Relaxed structures from a DFT study of a free-standing (101) film of 4 cation layers cut from polar orthorhombic (Pca21) Hf0.5Zr0.5O2; polar axis c, Hf and Zr in alternate planes, with 3 H2O taken up on each face and 1 × (H⁺ taken off on the positive face and H⁺ added on the negative face) per 37 Å² cell

They can include metastable forms, forms that only their symmetry keeps from distorting, and reference structures, such as a clean host or a free molecule. Many lattices were held, and may come from another functional. Learned potentials proposed many of the starting structures, and made any amorphous part.

A film (12 H, 4 Hf, 22 O and 4 Zr atoms), relaxed in r2SCAN+rVV10:
42
Lattice="5.0387 0 0 0 7.3042 0 0 0 24.6" pbc="T T F"
H 1.376 0.673 7.022
H 1.542 5.245 7.194
O 1.433 4.365 7.585
O 1.66 0.026 7.672
H 3.85 0.792 8.359
H 4.068 3.09 8.581
H 3.277 5.83 8.719
O 4.352 0.906 9.174
O 4.298 3.519 9.415
Zr 1.277 4.104 9.528
O 2.705 5.812 9.494
Hf 1.253 0.268 9.649
O 1.994 2.183 9.597
O 0.326 5.849 10.329
Zr 3.62 2.157 11.039
O 2.646 0.175 11.333
O 2.37 3.997 11.347
O 0.303 1.169 11.446
Hf 3.704 5.594 11.48
O 4.783 3.852 12.036
Zr 1.339 0.321 13.034
O 2.705 2.052 13.009
O 2.252 5.666 13.162
O 4.636 6.477 13.162
Hf 1.387 3.717 13.274
O 0.388 2.029 14.102
O 2.906 3.791 14.834
Zr 3.6 5.77 14.83
O 2.378 0.24 14.92
O 0.437 4.746 14.94
Hf 3.639 1.866 14.962
H 0.599 0.116 15.832
H 0.679 4.322 15.797
O 4.667 0.114 15.868
O 3.456 2.405 16.991
O 3.489 5.219 17.063
H 3.443 4.244 17.182
H 0.176 2.963 17.344
H 1.745 3.043 17.266
O 0.93 3.579 17.356
H 4.276 5.523 17.531
H 3.577 1.651 17.578

A film (12 H, 4 Hf, 22 O and 4 Zr atoms), relaxed in r2SCAN+rVV10:
42
Lattice="5.0387 0 0 0 7.3042 0 0 0 24.5" pbc="T T F"
H 1.391 0.668 6.986
H 1.548 5.253 7.161
O 1.435 4.373 7.549
O 1.672 0.021 7.638
H 3.855 0.777 8.327
H 4.076 3.064 8.568
H 3.286 5.827 8.692
O 4.361 0.902 9.138
O 4.306 3.511 9.392
Zr 1.283 4.098 9.489
O 2.712 5.808 9.465
Hf 1.26 0.268 9.613
O 2.006 2.18 9.558
O 0.332 5.848 10.299
Zr 3.62 2.154 11.023
O 2.654 0.179 11.303
O 2.369 3.986 11.313
O 0.318 1.181 11.406
Hf 3.708 5.59 11.446
O 4.776 3.855 12.01
Zr 1.341 0.332 13
O 2.719 2.055 13.007
O 2.238 5.653 13.117
O 4.633 6.481 13.132
Hf 1.385 3.695 13.229
O 0.352 2.017 14.045
O 2.863 3.794 14.843
Zr 3.564 5.772 14.773
O 2.378 0.226 14.881
O 0.426 4.759 14.888
Hf 3.648 1.912 15.032
H 0.559 0.095 15.746
H 0.51 4.188 15.666
O 4.637 0.098 15.886
O 4.734 2.839 16.709
H 1.31 2.338 16.808
O 2.205 1.899 16.941
H 1.986 0.96 16.982
H 3.944 4.296 17.01
O 3.539 5.218 17.011
H 4.193 5.83 17.373
H 4.426 2.409 17.514

A film (12 H, 4 Hf, 22 O and 4 Zr atoms), relaxed in r2SCAN+rVV10:
42
Lattice="5.0387 0 0 0 7.3042 0 0 0 24.7" pbc="T T F"
H 0.59 4.213 7.013
H 0.462 0.174 7.308
H 1.263 6.104 7.533
O 1.223 4.621 7.61
O 1.286 7.136 7.671
H 4.198 1.66 8.698
H 3.351 5.909 8.906
O 4.337 0.884 9.254
O 2.002 2.172 9.583
Zr 1.191 4.064 9.641
O 2.654 5.821 9.566
O 4.379 3.509 9.738
Hf 1.264 0.306 9.87
O 0.306 5.908 10.485
Zr 3.64 2.197 11.173
O 2.266 3.947 11.45
O 2.667 0.183 11.456
O 0.365 1.243 11.578
Hf 3.676 5.537 11.595
O 4.675 3.901 12.359
Zr 1.346 0.319 13.19
O 2.72 2.044 13.18
O 2.233 5.641 13.26
O 4.62 6.507 13.277
Hf 1.377 3.68 13.423
O 0.366 2.001 14.247
Zr 3.581 5.763 14.919
O 2.381 0.206 15.033
O 2.884 3.796 14.995
O 0.453 4.772 15.085
Hf 3.627 1.878 15.186
H 0.546 4.204 15.862
H 0.556 0.088 16.02
O 4.625 0.092 16.06
H 1.2 2.211 16.811
O 4.656 2.811 16.911
O 2.158 2.04 17.029
H 4.014 4.316 17.206
O 3.531 5.199 17.185
H 2.43 2.883 17.413
H 4.111 5.883 17.549
H 4.543 2.251 17.687
